Relaxed surfaces of B10Ti4Nb2S2In (P-6m2)

Miller indices refer to the conventional cell with roughly a = 3.1 Å, c = 25.4 Å. A slab's termination, or an adsorbate's site, needn't be the most stable one. Unless it was free, the lattice is the bulk crystal's, which may come from another functional.

A (0001) slab (10 B, 1 In, 2 Nb, 2 S and 4 Ti atoms), relaxed in r2SCAN with the first 13 atoms held:
19
Lattice="3.0873 0 0 -1.5436 2.6737 0 0 0 37.0791" pbc="T T F"
Nb 0 0 11.973
B 0 1.782 13.633
B 1.544 0.891 13.655
Ti 0 0 15.201
B 1.544 0.891 16.815
B 0 1.782 16.804
Ti 0 0 18.399
B 1.544 0.891 19.997
B 0 1.782 19.997
Ti 0 0 21.595
B 1.544 0.891 23.179
B 0 1.782 23.19
Ti 0 0 24.794
In 0 1.782 7.57
S 0 1.782 10.308
B 1.544 0.891 26.356
B 0 1.782 26.352
Nb 0 0 28.023
S 0 1.782 29.692

A (10-14) slab (50 B, 5 In, 10 Nb, 10 S and 20 Ti atoms), relaxed in r2SCAN with the first 47 atoms held:
95
Lattice="3.0873 0 0 0 27.3884 0 0 0 29.4651" pbc="T T F"
B 1.544 20.631 12.039
B 0 0.145 12.063
Ti 0 18.797 12.229
Nb 0 5.299 12.313
Ti 1.544 25.727 12.265
B 1.544 17.006 12.438
B 1.544 3.423 12.485
In 0 10.214 12.461
B 0 23.908 12.461
B 0 3.055 13.297
B 0 16.678 13.267
B 1.544 23.56 13.282
Nb 1.544 14.781 13.431
Ti 1.544 1.284 13.514
Ti 0 21.742 13.479
S 0 12.898 13.6
B 1.544 19.925 13.676
B 0 26.848 13.708
S 1.544 6.487 13.785
B 0 19.587 14.501
B 1.544 26.49 14.524
Ti 1.544 17.753 14.691
Ti 0 24.683 14.726
Nb 1.544 4.255 14.774
B 0 2.379 14.946
In 1.544 9.17 14.923
B 0 15.962 14.899
B 1.544 22.864 14.923
B 1.544 15.634 15.728
B 0 22.516 15.743
B 1.544 2.011 15.758
Nb 0 13.737 15.892
Ti 1.544 20.698 15.94
Ti 0 0.24 15.975
S 1.544 11.854 16.061
B 0 18.881 16.137
S 0 5.443 16.246
B 1.544 25.804 16.17
B 1.544 18.543 16.962
B 0 25.446 16.986
Nb 0 3.211 17.236
Ti 0 16.709 17.152
Ti 1.544 23.639 17.188
B 1.544 1.335 17.408
In 0 8.126 17.384
B 1.544 14.918 17.361
B 0 21.82 17.384
Nb 0 6.85 7.203
B 1.544 5.197 7.504
B 0 4.807 8.132
S 1.544 8.413 8.245
Ti 1.544 3.161 8.685
B 0 1.49 8.929
B 1.544 1.05 9.538
Nb 1.544 6.252 9.664
In 1.544 11.262 9.764
Ti 0 26.666 9.897
B 0 4.368 9.981
B 1.544 24.996 10.11
B 0 17.97 10.24
B 1.544 17.737 10.716
B 0 24.528 10.744
B 1.544 4.073 10.815
S 1.544 14.012 10.918
Ti 0 2.306 11.101
S 0 7.489 11.116
Nb 0 15.881 11.056
Ti 1.544 22.719 11.105
B 1.544 0.457 11.252
B 0 21.043 11.318
B 0 0.903 18.128
B 0 14.595 18.171
B 1.544 21.511 18.204
Ti 0 19.693 18.335
Ti 1.544 26.631 18.349
Nb 1.544 12.727 18.458
B 1.544 17.892 18.583
B 0 24.817 18.704
S 1.544 4.058 18.922
S 0 10.846 18.958
B 1.544 24.363 19.347
B 0 17.586 19.401
Ti 1.544 15.723 19.544
Ti 0 22.677 19.559
B 0 13.981 19.848
In 1.544 6.528 19.892
B 1.544 20.877 19.914
B 0 20.409 20.535
B 1.544 13.687 20.692
Ti 1.544 18.74 20.746
Nb 0 11.905 21.108
B 0 16.959 21.09
B 1.544 16.537 21.738
Ti 0 14.921 21.934
S 1.544 10.585 22.348

A (10-14) slab (50 B, 5 In, 10 Nb, 10 S and 20 Ti atoms), relaxed in r2SCAN with the first 32 atoms held:
95
Lattice="3.0873 0 0 0 27.3884 0 0 0 26.9206" pbc="T T F"
S 1.544 11.854 11.222
B 0 18.881 11.298
B 1.544 25.804 11.33
S 0 5.443 11.407
B 1.544 18.543 12.123
B 0 25.446 12.146
Ti 0 16.709 12.313
Ti 1.544 23.639 12.348
Nb 0 3.211 12.396
In 0 8.126 12.545
B 1.544 14.918 12.521
B 0 21.82 12.545
B 1.544 1.335 12.568
B 0 0.967 13.38
B 0 14.589 13.35
B 1.544 21.472 13.365
Nb 1.544 12.693 13.514
Ti 0 19.654 13.562
Ti 1.544 26.584 13.597
S 0 10.81 13.683
B 1.544 17.837 13.759
B 0 24.76 13.792
S 1.544 4.399 13.868
B 0 17.499 14.584
B 1.544 24.402 14.608
Ti 1.544 15.665 14.774
Ti 0 22.595 14.81
Nb 1.544 2.167 14.858
B 0 0.291 15.03
In 1.544 7.082 15.006
B 0 13.873 14.983
B 1.544 20.776 15.006
Nb 0 4.954 7.447
In 0 10.439 7.432
Ti 0 18.743 7.574
Ti 1.544 25.521 7.618
B 1.544 3.275 7.66
B 1.544 17.093 7.698
B 0 23.891 7.771
B 0 2.845 8.26
B 0 16.67 8.309
B 1.544 23.452 8.42
S 1.544 6.503 8.514
S 0 13.032 8.483
Nb 1.544 14.916 8.647
Ti 0 21.716 8.749
Ti 1.544 1.214 8.77
B 1.544 19.912 8.871
B 0 26.772 8.879
B 0 19.572 9.68
B 1.544 26.443 9.698
Nb 1.544 4.282 9.855
In 1.544 9.121 9.947
Ti 1.544 17.781 9.906
Ti 0 24.649 9.955
B 0 2.366 10.104
B 0 15.992 10.084
B 1.544 22.83 10.121
B 1.544 2.035 10.91
B 1.544 15.643 10.875
B 0 22.493 10.921
Nb 0 13.745 10.977
Ti 0 0.236 11.123
Ti 1.544 20.691 11.115
B 1.544 13.536 15.811
B 0 20.438 15.797
Ti 1.544 18.639 15.949
B 1.544 27.368 15.877
Nb 0 11.67 15.999
Ti 0 25.55 15.984
B 0 16.835 16.205
B 1.544 23.738 16.234
S 0 3.309 16.403
S 1.544 9.786 16.489
B 1.544 16.525 17.043
B 0 23.398 17.057
Ti 0 14.65 17.169
Ti 1.544 21.561 17.2
Nb 0 1.122 17.492
B 1.544 12.935 17.534
B 0 19.783 17.464
B 1.544 26.636 17.519
B 1.544 19.392 18.149
In 0 7.041 18.231
B 0 12.555 18.238
B 0 26.181 18.179
Ti 0 17.748 18.365
Ti 1.544 24.6 18.406
Nb 1.544 10.855 18.609
B 1.544 15.867 18.736
B 0 22.716 18.747
S 1.544 1.955 19.116
B 0 15.613 19.176
B 1.544 22.472 19.198
S 0 9.354 19.73

A (10-13) slab (50 B, 5 In, 10 Nb, 10 S and 20 Ti atoms), relaxed in r2SCAN with the first 48 atoms held:
95
Lattice="3.0873 0 0 1.5436 26.4591 0 0 0 29.6982" pbc="T T F"
B 1.544 24.298 11.752
B 1.544 1.152 11.87
Ti 3.087 22.505 12.117
In 3.087 10.933 12.176
B 3.087 17.443 12.377
Nb 3.087 6.025 12.486
B 1.544 20.715 12.482
B 3.087 0.871 12.716
Nb 1.544 15.571 12.716
B 1.544 4.173 12.832
S 3.087 13.711 13.06
Ti 3.087 25.55 13.085
B 3.087 20.455 13.335
B 1.544 23.757 13.45
B 3.087 3.883 13.674
Ti 1.544 18.646 13.695
S 1.544 7.345 13.841
Ti 1.544 2.139 14.055
B 3.087 16.882 14.069
B 3.087 23.487 14.3
B 3.087 0.341 14.418
In 1.544 10.123 14.724
Ti 1.544 21.695 14.665
B 1.544 16.633 14.925
Nb 1.544 5.215 15.034
B 3.087 19.904 15.03
B 1.544 0.06 15.264
Nb 3.087 14.76 15.264
B 3.087 3.363 15.38
S 1.544 12.9 15.608
Ti 1.544 24.739 15.633
B 1.544 19.644 15.883
B 3.087 22.947 15.998
B 1.544 3.072 16.222
Ti 3.087 17.836 16.243
S 3.087 6.534 16.389
Ti 3.087 1.329 16.603
B 1.544 16.072 16.617
B 1.544 22.677 16.848
B 3.087 25.99 16.966
Ti 3.087 20.884 17.213
In 3.087 9.312 17.272
B 3.087 15.822 17.473
Nb 3.087 4.404 17.581
B 1.544 19.094 17.578
Nb 1.544 13.95 17.812
B 1.544 25.709 17.812
B 1.544 2.552 17.927
Nb 3.087 7.116 7.259
B 1.544 5.496 7.705
S 1.544 8.766 8.155
B 3.087 5.164 8.366
Ti 1.544 3.58 9.067
B 3.087 18.458 9.246
In 1.544 11.723 9.393
B 3.087 1.939 9.464
B 1.544 18.223 9.733
Nb 1.544 6.741 9.762
B 1.544 1.556 10.109
B 3.087 4.895 10.249
B 3.087 21.412 10.213
S 1.544 14.573 10.287
Nb 3.087 16.448 10.254
Ti 1.544 26.282 10.641
B 1.544 21.293 10.753
B 3.087 24.643 11.006
B 1.544 4.675 11.107
S 3.087 8.101 11.099
Ti 3.087 19.44 11.188
B 1.544 17.691 11.542
Ti 3.087 2.946 11.553
Ti 3.087 23.939 18.116
B 3.087 18.849 18.389
S 3.087 12.111 18.456
B 1.544 22.178 18.525
B 3.087 2.189 18.686
Ti 1.544 17.043 18.765
Ti 1.544 0.56 19.054
S 1.544 5.407 19.18
B 3.087 15.297 19.157
B 3.087 21.935 19.37
B 1.544 25.25 19.568
Ti 1.544 20.115 19.677
In 1.544 7.962 19.916
B 1.544 15.063 20.023
B 3.087 18.355 20.083
B 3.087 24.853 20.236
Nb 3.087 13.297 20.536
Ti 1.544 23.208 20.608
B 1.544 18.092 20.931
B 3.087 21.455 21.115
Ti 3.087 16.37 21.155
S 1.544 12.019 21.818
B 1.544 21.066 21.79
Ti 3.087 19.461 22.091

A (10-12) slab (40 B, 4 In, 8 Nb, 8 S and 16 Ti atoms), relaxed in r2SCAN with the first 34 atoms held:
76
Lattice="3.0873 0 0 0 25.7749 0 0 0 26.5242" pbc="T T F"
S 0 8.742 11.223
B 1.544 21.357 11.166
Ti 0 0.453 11.288
B 1.544 5.28 11.4
B 0 18.091 11.384
In 0 11.593 11.828
B 1.544 24.481 11.828
Nb 1.544 16.261 11.907
Ti 0 3.583 11.951
B 0 21.183 12.04
S 0 14.445 12.433
B 1.544 1.829 12.491
Nb 0 6.74 12.621
Ti 1.544 19.419 12.577
B 0 24.296 12.7
B 1.544 4.931 13.148
B 0 17.7 13.123
Ti 1.544 22.548 13.24
B 0 1.634 13.36
S 1.544 8.187 13.839
B 0 20.802 13.781
Ti 1.544 25.674 13.903
B 0 4.725 14.016
B 1.544 17.537 14
In 1.544 11.038 14.444
B 0 23.926 14.444
Nb 0 15.707 14.523
Ti 1.544 3.028 14.567
B 1.544 20.628 14.655
S 1.544 13.89 15.048
B 0 1.275 15.106
Nb 1.544 6.185 15.236
Ti 0 18.864 15.192
B 1.544 23.741 15.315
Nb 0 7.464 7.413
B 1.544 5.886 7.974
S 1.544 9.175 8.182
B 0 18.778 8.168
B 0 5.594 8.658
B 1.544 18.615 8.677
B 0 21.864 8.868
In 1.544 12.121 9.002
Ti 1.544 4.032 9.447
Nb 0 16.891 9.367
B 1.544 21.734 9.405
B 0 24.937 9.506
S 1.544 15.033 9.594
Nb 1.544 7.286 9.938
B 0 2.422 9.974
Ti 0 19.963 9.999
B 1.544 24.87 10.048
B 0 5.443 10.522
B 1.544 18.256 10.528
B 1.544 2.149 10.706
Ti 0 23.089 10.694
B 1.544 17.135 15.743
B 0 4.407 15.821
Ti 0 22.008 15.833
B 1.544 1.118 15.963
B 1.544 20.263 16.38
Ti 0 25.118 16.449
B 1.544 4.104 16.565
B 0 16.964 16.628
S 0 7.359 16.715
B 1.544 23.409 17.033
Ti 0 2.506 17.084
Nb 1.544 15.14 17.143
In 0 10.012 17.168
B 0 20.081 17.255
Ti 1.544 18.379 17.63
B 1.544 0.807 17.755
B 0 23.214 17.901
Ti 1.544 21.509 18.282
S 0 13.813 18.374
B 0 0.488 18.463
Ti 1.544 24.691 18.921
